Relaxed structures from a DFT study of randomly placed Al atoms on Ti sites in Al3Ti (I4/mmm); D022 structure, 12.0 per 100 lattice sites, or 48% of the Ti sites

They can include metastable forms, forms that only their symmetry keeps from distorting, and reference structures, such as a clean host or a free molecule. Many lattices were held, and may come from another functional. Learned potentials proposed many of the starting structures, and made any amorphous part.

A periodic cell (167 Al and 25 Ti atoms), relaxed in PBEsol with the lattice free:
192
Lattice="-7.8799 7.9645 -8.2227 3.9195 11.8274 8.1316 11.8141 3.9846 -8.2147" pbc="T T T"
Al 3.948 11.97 -12.368
Al 5.902 17.877 -12.354
Al 2.012 9.944 -12.325
Al 5.825 9.897 -12.329
Ti 1.981 13.9 -12.322
Ti 5.859 13.939 -12.275
Al 3.908 15.888 -12.3
Al 1.964 7.926 -10.271
Al 5.909 7.958 -10.287
Al -0.036 9.933 -10.288
Al 3.916 9.943 -10.253
Al 7.884 9.909 -10.313
Al 1.984 11.942 -10.266
Al 5.85 11.922 -10.266
Al 0.02 13.922 -10.297
Al 7.862 13.867 -10.276
Al 5.891 15.847 -10.266
Al 1.94 15.865 -10.286
Al 5.903 19.876 -10.296
Al 3.909 13.845 -10.245
Al 9.847 6.06 -8.265
Ti 3.967 7.979 -8.252
Ti 7.828 7.951 -8.272
Al 9.873 9.897 -8.264
Al -0.048 11.935 -8.258
Al 1.952 17.844 -8.267
Al 5.927 17.868 -8.3
Ti 3.975 19.811 -8.275
Al 11.754 4.032 -8.213
Al 1.955 5.999 -8.246
Al 5.907 5.971 -8.238
Ti -3.983 8.022 -8.23
Ti 0.005 8.06 -8.223
Al 1.965 9.929 -8.24
Al 5.934 9.935 -8.229
Al -2.016 9.952 -8.226
Al 7.944 11.923 -8.242
Al 5.876 13.812 -8.177
Al 1.94 13.898 -8.191
Al 7.839 15.787 -8.236
Al 3.958 15.881 -8.233
Ti 7.86 19.84 -8.238
Al 5.897 21.757 -8.237
Ti 3.905 11.831 -8.149
Al 1.988 19.814 -6.254
Al 9.83 19.805 -6.263
Al 5.917 3.986 -6.186
Al -0.01 6.039 -6.232
Al 3.898 5.97 -6.21
Al 7.935 6.014 -6.201
Al 11.812 6.039 -6.163
Al -3.936 6.051 -6.181
Al 1.952 7.906 -6.207
Al 5.91 7.939 -6.215
Al 9.878 7.936 -6.198
Al -5.903 8.033 -6.159
Al -1.996 7.952 -6.198
Al -3.992 9.94 -6.161
Al -0.03 9.924 -6.208
Al 3.905 9.884 -6.179
Al 7.941 9.877 -6.193
Al 11.786 9.894 -6.21
Al 5.905 11.837 -6.163
Al -5.911 11.884 -6.187
Al 1.939 11.911 -6.189
Al 9.924 11.89 -6.203
Al -2.048 11.962 -6.185
Al 3.911 13.843 -6.16
Al 7.911 13.813 -6.177
Al -0.084 13.917 -6.194
Al -2.002 15.826 -6.208
Al 9.872 15.785 -6.216
Al 1.922 15.878 -6.195
Al 5.877 15.856 -6.176
Al 0 17.791 -6.226
Al 7.835 17.805 -6.232
Al 3.925 17.865 -6.229
Al 5.88 19.74 -6.238
Al 3.924 21.754 -6.244
Al 7.835 21.772 -6.246
Al 9.87 4.029 -6.147
Al 0 4.022 -4.204
Al 3.924 3.973 -4.161
Al -3.918 4.053 -4.174
Ti 1.936 5.913 -4.19
Ti -1.954 5.977 -4.189
Al 5.89 6.018 -4.152
Al 0.024 7.871 -4.173
Al -0.057 11.932 -4.196
Al 11.808 11.898 -4.151
Al 7.873 15.84 -4.2
Ti 1.95 17.835 -4.193
Ti 5.815 17.793 -4.194
Al 9.88 17.856 -4.209
Al 7.81 19.692 -4.219
Al 3.916 19.795 -4.188
Al 7.883 3.989 -4.122
Al -3.978 7.915 -4.076
Al 3.824 7.882 -4.135
Al 7.939 7.949 -4.141
Al 5.843 9.819 -4.128
Al -1.941 9.882 -4.136
Al 1.925 9.921 -4.146
Ti 9.897 9.914 -4.128
Al 3.914 11.831 -4.081
Al 7.907 11.822 -4.142
Al -3.941 11.878 -4.079
Al 1.967 13.822 -4.137
Al 5.887 13.823 -4.123
Ti 9.834 13.802 -4.15
Ti -2.033 13.861 -4.119
Al -0.03 15.831 -4.142
Al 11.774 15.785 -4.14
Al -3.951 15.873 -4.144
Al 3.902 15.873 -4.146
Al 1.951 15.871 -2.153
Al 7.823 17.792 -2.158
Al 11.82 17.852 -2.157
Al 1.942 19.844 -2.16
Al -0.011 2.037 -2.087
Al 3.969 2.004 -2.099
Al 5.863 3.947 -2.107
Al 1.967 4.002 -2.111
Al -1.956 4.051 -2.099
Al 0.015 5.913 -2.125
Al 3.876 5.934 -2.108
Al 1.938 7.84 -2.115
Al -1.912 7.853 -2.108
Al 5.876 7.901 -2.076
Al 7.907 9.845 -2.098
Al -0.003 9.897 -2.102
Al 3.908 9.852 -2.057
Al 11.786 9.936 -2.074
Al 5.904 11.837 -2.068
Al -1.96 11.9 -2.07
Al 1.938 11.881 -2.077
Al 9.868 11.87 -2.093
Al -0.048 13.818 -2.11
Al 11.818 13.796 -2.102
Al -3.932 13.9 -2.059
Al 3.931 13.852 -2.067
Al 7.906 13.883 -2.121
Al -2.004 15.847 -2.088
Al 9.818 15.798 -2.137
Al 13.754 15.793 -2.134
Al 5.911 15.88 -2.136
Al -3.992 17.806 -2.093
Al 0.019 17.897 -2.148
Al 3.906 17.892 -2.129
Al 1.967 2.009 -0.057
Ti 0.048 3.977 -0.057
Al 5.86 5.94 -0.062
Ti 0.035 7.892 -0.09
Ti 3.905 7.87 -0.061
Al -1.913 9.889 -0.071
Al 1.967 9.88 -0.077
Ti -0.002 11.834 -0.076
Al 7.869 11.864 -0.06
Al 1.934 13.8 -0.057
Al 9.866 13.836 -0.066
Al 5.925 13.908 -0.073
Al 11.863 15.811 -0.068
Al 0.024 15.878 -0.1
Al 3.871 15.859 -0.107
Ti 7.903 15.871 -0.098
Al -2 17.843 -0.079
Al 1.96 17.932 -0.111
Ti 3.913 3.983 -0.018
Al 1.961 5.928 -0.015
Ti 7.811 7.879 -0.042
Al 5.888 9.834 -0.039
Al 3.958 11.869 -0.037
Al -1.999 13.82 -0.023
Al 1.942 15.869 1.926
Al 5.907 15.851 1.914
Al 3.936 5.937 2.021
Al 1.946 7.936 1.993
Al 3.886 9.829 1.995
Al -0.004 9.863 1.996
Al 1.902 11.777 1.987
Al 5.905 11.866 1.979
Al -0.005 13.797 1.962
Al 3.911 13.831 1.95
Al 7.906 13.878 1.956
Al 3.877 11.829 4.034
Al 7.921 11.87 3.98
Al 1.929 13.846 3.996
Al 5.885 13.831 3.997
Ti 9.871 13.832 3.984
Ti 1.94 9.862 4.079
Al 5.896 9.89 4.062
Al 5.881 11.851 6.085

A periodic cell (167 Al and 25 Ti atoms), relaxed in PBEsol with the lattice free:
192
Lattice="13.7842 -1.9743 -4.1187 -1.9483 5.905 -12.2807 5.9038 13.8236 4.105" pbc="T T T"
Al 9.911 3.904 -14.314
Al 7.922 5.949 -14.311
Al 11.84 5.865 -14.348
Al 11.834 7.855 -12.362
Al 7.935 3.913 -12.331
Al 5.972 5.906 -12.288
Al 9.859 5.927 -12.292
Al 7.902 7.952 -12.292
Al 13.778 9.835 -12.337
Al 9.949 9.909 -12.294
Al 15.758 11.848 -12.268
Al 15.806 15.792 -12.279
Al 11.777 3.912 -12.223
Ti -1.889 5.873 -12.23
Ti 1.929 5.906 -12.247
Al 3.936 7.887 -12.25
Ti 5.906 9.87 -12.201
Al 7.867 11.813 -12.224
Al 11.914 11.909 -12.246
Ti 13.91 13.807 -12.235
Al 5.938 3.849 -10.277
Al 3.956 5.824 -10.268
Al 11.798 5.905 -10.259
Al 13.813 7.848 -10.316
Al 1.991 7.858 -10.26
Al 0.005 9.866 -10.283
Al 2 11.92 -10.251
Al 11.913 13.855 -10.257
Al 9.87 15.779 -10.269
Al 13.846 15.77 -10.251
Al 11.768 1.935 -10.201
Al 9.794 3.889 -10.237
Al 0.015 5.86 -10.216
Al 7.879 5.887 -10.24
Al 5.9 7.891 -10.238
Al 9.855 7.912 -10.247
Al 11.863 9.837 -10.248
Al 3.933 9.925 -10.248
Al 7.887 9.882 -10.228
Al 9.916 11.848 -10.232
Al 5.856 11.859 -10.212
Al 13.827 11.853 -10.238
Al 3.899 13.844 -10.221
Al 7.87 13.819 -10.232
Al 15.795 13.872 -10.211
Al 17.706 15.792 -10.206
Al 11.853 17.762 -10.245
Al 13.807 5.898 -8.259
Ti 11.885 7.857 -8.294
Al 13.822 9.802 -8.252
Al 2.015 9.885 -8.288
Ti 11.873 15.813 -8.294
Ti 3.975 3.842 -8.224
Ti 7.878 3.901 -8.203
Al 11.789 3.965 -8.175
Al 2.034 5.828 -8.204
Al 5.908 5.82 -8.24
Al 9.805 5.95 -8.226
Al 0.032 7.83 -8.199
Al 3.96 7.845 -8.231
Al 7.805 7.911 -8.206
Al 9.916 9.822 -8.18
Al 5.859 9.939 -8.215
Al 7.951 11.827 -8.183
Al 11.908 11.849 -8.177
Al 15.756 11.831 -8.175
Ti 3.892 11.914 -8.182
Al 5.896 13.774 -8.176
Al 9.94 13.83 -8.242
Al 13.818 13.873 -8.203
Al 7.896 15.738 -8.204
Ti 15.751 15.798 -8.162
Al 9.857 17.756 -8.238
Al 9.823 1.954 -8.139
Al 0.01 3.916 -8.148
Al 17.66 13.863 -8.143
Ti 3.958 15.763 -8.107
Al 5.923 17.727 -8.143
Al 13.767 -0.071 -6.154
Al 3.98 5.814 -6.159
Al 7.846 5.872 -6.168
Al 15.748 5.946 -6.173
Al 2.004 7.849 -6.188
Al 5.89 7.837 -6.174
Al 9.882 7.852 -6.19
Al 13.804 7.863 -6.18
Al 11.904 9.81 -6.172
Al 15.732 9.779 -6.186
Al 3.931 9.88 -6.199
Al 7.886 9.854 -6.171
Al 1.998 11.756 -6.176
Al 5.871 11.822 -6.153
Al 9.927 11.849 -6.155
Al 17.678 11.829 -6.151
Al 11.867 13.873 -6.164
Al 9.929 15.764 -6.193
Al 7.955 17.716 -6.157
Al 9.854 -0.003 -6.119
Al 4.011 1.949 -6.142
Al 7.836 1.981 -6.097
Al 11.843 1.954 -6.137
Al 2.049 3.92 -6.135
Al 5.917 3.926 -6.133
Al 9.822 4.004 -6.132
Al 13.815 4.023 -6.149
Al 0.024 5.851 -6.113
Al 11.83 5.984 -6.15
Al 13.802 11.827 -6.131
Al 3.921 13.798 -6.119
Al 7.921 13.802 -6.144
Al 15.727 13.87 -6.111
Al 5.907 15.765 -6.111
Al 13.795 15.785 -6.146
Ti 1.956 9.791 -4.195
Ti 5.904 9.773 -4.195
Ti 17.685 9.888 -4.165
Al 7.837 11.863 -4.152
Al 11.87 -0.044 -4.073
Al 2.015 1.922 -4.096
Al 9.874 1.97 -4.08
Al 13.784 2.011 -4.137
Al 0.006 3.925 -4.08
Al 7.864 3.962 -4.074
Al 11.805 4.023 -4.108
Al 15.733 4.039 -4.1
Ti 1.997 5.921 -4.13
Ti 5.881 5.945 -4.085
Ti 9.832 5.982 -4.081
Ti 13.785 5.974 -4.075
Al 3.928 7.878 -4.134
Al 7.852 7.864 -4.112
Al 11.848 7.914 -4.079
Al 15.754 7.911 -4.103
Al 9.84 9.861 -4.126
Ti 13.819 9.895 -4.069
Al 3.937 11.741 -4.129
Al 15.762 11.827 -4.078
Al 11.843 11.854 -4.095
Al 5.81 13.834 -4.074
Ti 9.916 13.816 -4.137
Ti 17.691 13.775 -4.072
Al 7.925 15.74 -4.102
Al 11.852 15.77 -4.085
Al 7.83 0.076 -4.011
Ti 5.865 2.021 -4.01
Al 3.954 3.971 -4.04
Ti 13.812 13.783 -4.043
Al 11.837 2.023 -2.09
Al 1.941 3.995 -2.051
Al 13.808 4.029 -2.096
Al 5.854 7.906 -2.056
Al 9.815 7.901 -2.054
Al 3.917 9.838 -2.086
Al 7.82 9.906 -2.107
Al 11.837 9.865 -2.064
Al 5.864 11.783 -2.107
Al 9.818 11.86 -2.078
Al 7.898 13.779 -2.093
Al 5.866 0.041 -2.014
Al 3.928 1.938 -2.014
Al 7.833 2.061 -2.003
Al 5.901 3.983 -2.005
Al 9.808 4.027 -2.024
Al 7.838 5.91 -2.025
Al 3.909 6.003 -2.038
Al 11.837 5.959 -2.046
Al 15.782 6.003 -2.038
Al 13.852 7.894 -2.021
Al 15.798 9.835 -2.038
Al 17.778 11.817 -2.046
Al 13.799 11.851 -2.034
Al 11.838 13.849 -2.006
Al 5.898 15.788 -2.007
Ti 7.825 11.826 -0.06
Al 1.955 1.959 -0.005
Al 3.883 4.017 -0.008
Al 5.877 5.965 0.012
Ti 3.899 7.948 0.011
Al 7.835 7.936 -0.003
Al 11.799 7.912 -0.011
Al 13.853 9.808 -0.023
Al 5.847 9.893 -0.021
Al 9.813 9.916 -0.025
Al 11.877 11.805 -0.014
Al 15.732 11.874 0.001
Al 5.889 13.775 -0.033
Al 9.869 13.768 0.005
Al 9.782 11.855 2.048
Al 3.953 9.896 2.068
Al 7.802 9.917 2.051
Al 5.892 11.843 2.054
Al 7.848 13.75 2.058

A periodic cell (167 Al and 25 Ti atoms), relaxed in PBEsol with the lattice free:
192
Lattice="-1.9141 -13.7784 -4.0599 13.7588 -2.0046 -4.1075 5.9079 -5.9801 12.3388" pbc="T T T"
Al 9.913 -15.799 -6.162
Al 7.9 -13.841 -6.165
Al 9.906 -11.845 -6.155
Al 11.825 -13.879 -6.123
Al 11.854 -9.833 -6.137
Al 11.826 -3.92 -4.199
Al 13.808 -17.771 -4.055
Al 7.9 -15.791 -4.103
Al 11.753 -15.811 -4.059
Ti 6.002 -13.867 -4.134
Ti 9.801 -13.813 -4.137
Al 4.037 -11.877 -4.079
Al 11.828 -11.889 -4.093
Al 7.881 -11.847 -4.103
Ti 9.888 -9.988 -4.116
Ti 13.776 -9.886 -4.061
Al 7.98 -7.969 -4.118
Al 11.776 -7.972 -4.057
Al 13.736 -5.961 -4.111
Al 9.856 -5.903 -4.141
Al 13.769 -13.899 -4.038
Al 2.072 -13.84 -4.031
Al 5.893 -9.824 -4.045
Al 9.83 -7.999 -2.06
Al 7.887 -5.961 -2.08
Al 11.781 -5.941 -2.091
Al 5.901 -3.959 -2.066
Al 9.82 -3.956 -2.13
Al 13.719 -3.96 -2.092
Al 7.796 -2.034 -2.114
Al 11.751 -17.744 -2.038
Al 5.98 -15.796 -2.009
Al 9.82 -15.791 -2.015
Al 13.777 -15.8 -2
Al 0.065 -13.826 -1.986
Al 4.086 -13.84 -1.994
Al 7.903 -13.832 -2.006
Al 11.742 -13.831 -2.007
Al 2.06 -11.88 -1.972
Al 5.965 -11.9 -2.012
Al 9.82 -11.883 -2.007
Al 13.774 -11.844 -2.002
Al 11.796 -10.002 -2.023
Al 0.05 -9.853 -1.984
Al 3.964 -9.87 -2.009
Al 7.93 -9.928 -2.021
Al 13.748 -7.977 -2.028
Al 5.924 -7.918 -2.038
Al 1.999 -7.831 -2.021
Al 3.913 -5.914 -2.031
Al 9.82 -5.957 -0.051
Al 13.698 -5.887 -0.062
Ti 7.91 -3.981 -0.098
Ti 11.698 -3.952 -0.096
Al 13.809 -17.737 0.047
Al 13.79 -13.861 0.025
Ti 4.017 -11.839 0.043
Al 1.992 -9.858 0.024
Al 5.927 -9.875 0.04
Ti 4.003 -7.903 0.023
Ti 7.845 -7.914 -0.02
Al 11.826 -7.933 0.001
Al 15.696 -7.851 0.008
Al 5.937 -5.926 -0.003
Al 5.946 -2.053 -0.005
Al 2.008 -2.02 0.036
Ti 0.061 -0.027 -0.018
Ti 15.699 -19.741 0.074
Al 9.861 -17.74 0.06
Ti 4.061 -15.776 0.118
Ti 11.807 -15.801 0.073
Al 2.077 -13.828 0.059
Al 5.964 -13.82 0.077
Al 9.834 -13.834 0.068
Ti 11.817 -11.911 0.109
Ti 15.697 -11.878 0.076
Ti 7.867 -11.848 0.119
Al 9.85 -9.906 0.053
Al 13.78 -9.919 0.059
Al 2.01 -5.935 0.077
Ti 3.996 -4.016 0.064
Ti 7.892 -15.803 0.172
Al 9.806 -7.841 2.04
Al 11.762 -5.857 2.02
Al 9.809 -3.969 2.037
Al 13.794 -19.777 2.08
Al 11.825 -17.771 2.099
Al 15.785 -17.828 2.109
Al 2.08 -15.797 2.135
Al 9.876 -15.797 2.135
Al 13.784 -15.812 2.089
Al 11.813 -13.856 2.107
Al 3.967 -13.804 2.104
Al 7.893 -13.832 2.129
Al 15.788 -13.821 2.102
Al 9.861 -11.865 2.104
Al 13.769 -11.909 2.106
Al 2.031 -11.786 2.089
Al 5.924 -11.823 2.103
Al 11.812 -9.901 2.078
Al 15.716 -9.898 2.073
Al 3.934 -9.823 2.105
Al 7.899 -9.844 2.066
Al 1.992 -7.932 2.114
Al 13.727 -7.859 2.059
Al 5.94 -7.84 2.101
Al 4.015 -5.933 2.117
Al 7.883 -5.9 2.061
Al 15.69 -5.898 2.054
Al 5.961 -3.979 2.08
Al 1.997 -3.943 2.055
Al 4.05 -2.034 2.089
Al 7.93 -17.778 2.155
Al 5.938 -15.791 2.164
Al 15.824 -19.829 4.145
Al 13.805 -17.841 4.138
Al 15.788 -15.804 4.095
Al 13.757 -13.888 4.149
Al 7.905 -11.883 4.145
Al 3.971 -11.763 4.142
Al 13.748 -9.957 4.124
Al 5.977 -9.857 4.134
Al 9.831 -9.895 4.121
Al 17.667 -9.883 4.109
Al 11.779 -7.877 4.054
Al 15.664 -7.913 4.083
Al 7.904 -7.84 4.125
Ti 9.833 -5.869 4.118
Ti 13.751 -5.889 4.086
Al 4.006 -3.956 4.126
Al 11.779 -19.796 4.152
Al 6.012 -17.781 4.209
Al 9.883 -17.776 4.176
Al 17.744 -17.837 4.172
Al 3.998 -15.854 4.239
Al 11.827 -15.843 4.211
Al 2.101 -13.788 4.158
Al 5.915 -13.799 4.168
Al 9.845 -13.847 4.171
Al 15.763 -11.951 4.174
Al 11.792 -11.91 4.21
Al 3.952 -7.871 4.187
Ti 5.961 -5.905 4.2
Al 7.875 -3.968 4.15
Al 7.926 -15.794 4.26
Al 11.796 -9.894 6.147
Al 15.728 -9.913 6.13
Al 13.695 -7.902 6.1
Al 17.737 -7.936 6.135
Al 9.913 -19.867 6.208
Al 3.995 -17.841 6.221
Al 11.835 -17.848 6.217
Al 13.841 -15.869 6.209
Al 11.825 -13.894 6.243
Al 15.835 -13.939 6.186
Al 3.978 -13.803 6.214
Al 7.873 -13.833 6.247
Al 9.85 -11.892 6.217
Al 13.814 -11.934 6.201
Al 17.734 -11.944 6.172
Al 5.924 -11.835 6.185
Al 3.929 -9.883 6.198
Al 7.909 -9.863 6.179
Al 5.955 -7.878 6.203
Al 9.843 -7.865 6.159
Al 7.904 -5.985 6.218
Al 11.775 -5.998 6.157
Al 3.944 -5.877 6.186
Al 5.894 -3.97 6.234
Al 7.95 -17.836 6.262
Al 5.956 -15.836 6.285
Al 9.854 -15.837 6.279
Al 13.729 -9.911 8.145
Al 5.966 -13.841 8.242
Al 9.792 -13.81 8.245
Ti 4.043 -11.855 8.22
Ti 7.835 -11.794 8.186
Al 9.877 -9.968 8.225
Al 5.923 -9.857 8.239
Ti 7.942 -8.028 8.243
Ti 11.754 -7.999 8.169
Al 15.707 -7.942 8.163
Al 5.939 -5.959 8.23
Al 5.965 -17.838 8.31
Al 7.933 -15.874 8.321
Al 11.879 -11.97 8.26
Al 9.855 -6.033 8.282
Al 5.952 -11.937 10.3
Al 7.93 -9.954 10.312
Al 9.857 -8.059 10.303
Al 5.969 -7.937 10.268
Al 7.887 -6.047 10.286

A periodic cell (144 Al and 48 Ti atoms), relaxed in PBEsol with the lattice free:
192
Lattice="-7.6394 7.6436 -8.5405 3.8207 11.4631 8.5376 11.4575 3.8228 -8.5381" pbc="T T T"
Ti 1.909 9.555 -12.81
Ti 5.729 9.555 -12.809
Al 3.818 11.466 -12.808
Ti 5.729 13.376 -12.81
Al 1.908 7.644 -10.674
Al 5.728 7.645 -10.674
Al -0.001 9.555 -10.675
Al 3.818 9.555 -10.675
Al 7.638 9.555 -10.674
Al 1.908 11.466 -10.675
Al 5.728 11.466 -10.674
Al 3.818 13.376 -10.675
Al 7.638 13.377 -10.675
Al 5.728 15.287 -10.675
Al 1.909 5.733 -8.538
Al 5.729 5.733 -8.538
Al 9.548 5.733 -8.538
Ti -3.819 7.644 -8.541
Ti 0 7.644 -8.54
Ti 3.82 7.644 -8.54
Ti 7.639 7.644 -8.54
Al -1.91 9.554 -8.539
Al 1.909 9.554 -8.539
Al 5.729 9.555 -8.539
Al 9.548 9.555 -8.538
Ti 0 11.465 -8.541
Ti 3.82 11.465 -8.541
Ti 7.639 11.465 -8.54
Al 1.909 13.376 -8.539
Al 5.729 13.376 -8.539
Ti 3.82 15.286 -8.541
Ti 7.639 15.287 -8.541
Al 5.729 17.197 -8.539
Ti 7.639 19.108 -8.541
Al 5.728 3.822 -6.404
Al 9.547 3.823 -6.404
Al -3.82 5.733 -6.405
Al -0.001 5.733 -6.405
Al 3.818 5.733 -6.405
Al 7.638 5.733 -6.404
Al 11.457 5.733 -6.404
Al -5.73 7.644 -6.406
Al -1.91 7.644 -6.406
Al 1.909 7.644 -6.405
Al 5.728 7.644 -6.405
Al 9.548 7.644 -6.404
Al -3.82 9.554 -6.406
Al -0.001 9.555 -6.405
Al 3.819 9.555 -6.405
Al 7.638 9.555 -6.405
Al 11.457 9.555 -6.404
Al -1.91 11.465 -6.406
Al 1.909 11.465 -6.406
Al 5.729 11.465 -6.405
Al 9.548 11.465 -6.405
Al -0.001 13.376 -6.406
Al 3.819 13.376 -6.405
Al 7.638 13.376 -6.405
Al 1.909 15.287 -6.406
Al 5.729 15.287 -6.406
Al 9.548 15.287 -6.405
Al 3.819 17.197 -6.406
Al 7.638 17.197 -6.405
Al 5.729 19.108 -6.406
Al 9.548 19.108 -6.406
Al 7.638 21.019 -6.406
Ti 5.729 1.911 -4.27
Al -3.82 3.822 -4.269
Al 0 3.822 -4.269
Al 3.819 3.822 -4.269
Al 7.638 3.822 -4.268
Ti -1.909 5.732 -4.271
Ti 1.91 5.732 -4.271
Ti 5.729 5.732 -4.27
Ti 9.549 5.733 -4.27
Al -3.819 7.643 -4.27
Al 0 7.643 -4.27
Al 3.82 7.643 -4.269
Al 7.639 7.643 -4.269
Al 11.458 7.643 -4.268
Ti -1.909 9.554 -4.272
Ti 1.911 9.554 -4.271
Ti 5.73 9.554 -4.271
Ti 9.549 9.554 -4.27
Al -3.819 11.464 -4.27
Al 0 11.465 -4.27
Al 3.82 11.465 -4.27
Al 7.639 11.464 -4.269
Al 11.458 11.465 -4.269
Ti -1.909 13.375 -4.272
Ti 1.91 13.375 -4.272
Ti 5.73 13.375 -4.271
Ti 9.549 13.375 -4.271
Al 0 15.286 -4.27
Al 3.819 15.286 -4.27
Al 7.639 15.286 -4.27
Al 11.458 15.286 -4.269
Ti 1.91 17.197 -4.272
Ti 5.73 17.197 -4.272
Ti 9.549 17.197 -4.271
Al 3.819 19.107 -4.27
Al 7.639 19.107 -4.27
Al 0 1.911 -2.135
Al 3.819 1.911 -2.135
Al -1.91 3.822 -2.135
Al 1.909 3.822 -2.135
Al 5.728 3.822 -2.135
Al 0 5.733 -2.136
Al 3.819 5.732 -2.135
Al 7.639 5.733 -2.135
Al -1.91 7.643 -2.136
Al 1.909 7.643 -2.135
Al 5.729 7.643 -2.135
Al 9.548 7.644 -2.135
Al 0 9.554 -2.136
Al 3.819 9.554 -2.136
Al 7.639 9.554 -2.136
Al 11.458 9.554 -2.135
Al -1.91 11.465 -2.136
Al 1.91 11.465 -2.136
Al 5.729 11.465 -2.136
Al 9.548 11.465 -2.135
Al 13.367 11.465 -2.135
Al -3.82 13.375 -2.137
Al 0 13.375 -2.137
Al 3.819 13.375 -2.136
Al 7.639 13.375 -2.136
Al 11.458 13.375 -2.136
Al -1.91 15.286 -2.137
Al 1.909 15.286 -2.136
Al 5.729 15.286 -2.136
Al 9.548 15.286 -2.136
Al 13.367 15.286 -2.135
Al 0 17.197 -2.137
Al 3.819 17.197 -2.137
Al 7.639 17.197 -2.137
Al 11.458 17.197 -2.136
Al 1.909 19.108 -2.137
Ti 0 0 -0.001
Al 1.91 1.91 0.001
Ti 0.001 3.821 -0.001
Ti 3.82 3.821 -0.001
Al 1.91 5.732 0
Al 5.729 5.732 0.001
Ti 0.001 7.643 -0.002
Ti 3.82 7.642 -0.001
Ti 7.64 7.643 -0.001
Al -1.909 9.553 -0.001
Al 1.91 9.553 0
Al 5.729 9.553 0
Al 9.549 9.553 0.001
Ti 0.001 11.464 -0.002
Ti 3.82 11.464 -0.002
Ti 7.64 11.464 -0.001
Ti 11.459 11.464 -0.001
Al -1.909 13.375 -0.001
Al 1.91 13.375 -0.001
Al 5.729 13.375 0
Al 9.549 13.375 0
Al 13.368 13.375 0.001
Ti 0.001 15.285 -0.003
Ti 3.82 15.286 -0.002
Ti 7.64 15.285 -0.002
Ti 11.459 15.285 -0.002
Al -1.909 17.196 -0.001
Al 1.91 17.196 -0.001
Al 1.91 3.821 2.134
Al 3.819 5.732 2.134
Al 1.91 7.643 2.133
Al 5.729 7.643 2.134
Al 0 9.553 2.133
Al 3.819 9.553 2.134
Al 7.638 9.554 2.134
Al 1.91 11.464 2.133
Al 5.729 11.464 2.133
Al 9.549 11.464 2.134
Al 0 13.375 2.133
Al 3.819 13.375 2.133
Al 7.638 13.375 2.134
Al 11.458 13.375 2.134
Al 1.91 15.286 2.133
Al 5.729 15.286 2.133
Ti 1.911 5.731 4.268
Al 3.82 7.642 4.27
Ti 1.911 9.553 4.268
Ti 5.73 9.553 4.268
Al 3.82 11.463 4.269
Al 7.639 11.463 4.27
Ti 1.911 13.374 4.267
Ti 5.73 13.374 4.268
Al 3.82 9.553 6.403
Al 5.729 11.464 6.403
